Relaxed crystal structures

P4O8 (C2/c), relaxed in HSE06+D3:
{"group": "C2/c", "cell": {"a": 9.588, "b": 10.08, "c": 6.732, "beta": 97.57}, "sites": [["P", "8f", 0.0381, 0.183, 0.0446], ["P", "8f", 0.1426, 0.3863, 0.3269], ["O", "4e", 0, 0.116, 0.25], ["O", "4e", 0, 0.4651, 0.25], ["O", "8f", 0.0951, 0.2926, 0.4931], ["O", "8f", 0.16, 0.2907, 0.1471], ["O", "8f", 0.2403, 0.0274, 0.6074]]}

GaAl(PO4)2 (C2), relaxed in HSE06+D3:
{"group": "C2", "cell": {"a": 6.963, "b": 6.939, "c": 6.782, "beta": 90.45}, "sites": [["Ga", "2a", 0, 0, 0], ["Al", "2b", 0, 0.6319, 0.5], ["P", "4c", 0.1813, 0.3144, 0.7491], ["O", "4c", 0.0496, 0.1411, 0.7805], ["O", "4c", 0.061, 0.4925, 0.7037], ["O", "4c", 0.1888, 0.7775, 0.4269], ["O", "4c", 0.2029, 0.8449, 0.0606]]}

CuPO3F (P-1), relaxed in HSE06+D3:
{"group": "P-1", "cell": {"a": 6.148, "b": 9.269, "c": 9.679, "alpha": 63.21, "beta": 73.48, "gamma": 73.61}, "sites": [["Cu", "2i", -0.001, 0.3909, 0.1955], ["Cu", "2i", 0.2173, 0.9092, 0.7246], ["Cu", "2i", 0.4309, 0.8412, 1.001], ["P", "2i", 0.0818, 0.2179, 0.9392], ["P", "2i", 0.2742, 0.031, 0.3541], ["P", "2i", 0.4449, 0.46, 0.2499], ["O", "2i", 0.0728, 0.1452, 0.2715], ["O", "2i", 0.0755, 0.382, 0.9343], ["O", "2i", 0.1327, 0.8554, 0.9549], ["O", "2i", 0.2601, 0.0392, 0.5061], ["O", "2i", 0.301, 0.0991, 0.985], ["O", "2i", 0.3125, 0.6428, 0.7534], ["O", "2i", 0.3042, 0.3998, 0.189], ["O", "2i", 0.4328, 0.642, 0.1831], ["O", "2i", 0.4955, 0.9423, 0.7572], ["F", "2i", 0.0732, 0.2367, 0.7741], ["F", "2i", 0.2475, 0.8582, 0.3838], ["F", "2i", 0.3424, 0.4133, 0.428]]}

ScPO4 (I41/amd), relaxed in HSE06+D3:
{"group": "I4_1/amd", "origin": 2, "cell": {"a": 6.541, "c": 5.758}, "sites": [["Sc", "4a", 0, 0.75, 0.125], ["P", "4b", 0, 0.25, 0.375], ["O", "16h", 0, 0.0693, 0.2062]]}

Na2PbP2O7 (P-1), relaxed in HSE06+D3:
{"group": "P-1", "cell": {"a": 5.437, "b": 6.847, "c": 9.254, "alpha": 105.81, "beta": 96.6, "gamma": 108.69}, "sites": [["Na", "2i", 0.09, 0.2847, 0.493], ["Na", "2i", 0.3519, 0.6299, 0.2722], ["Pb", "2i", 0.1345, 0.1316, 0.8737], ["P", "2i", 0.249, 0.6387, 0.8595], ["P", "2i", 0.4785, 0.8619, 0.6576], ["O", "2i", 0.0109, 0.6956, 0.8155], ["O", "2i", 0.2159, 0.4086, 0.7604], ["O", "2i", 0.233, 0.023, 0.3428], ["O", "2i", 0.3244, 0.0149, 0.6734], ["O", "2i", 0.3336, 0.6546, 0.5243], ["O", "2i", 0.3376, 0.6788, 0.0288], ["O", "2i", 0.4971, 0.801, 0.8155]]}
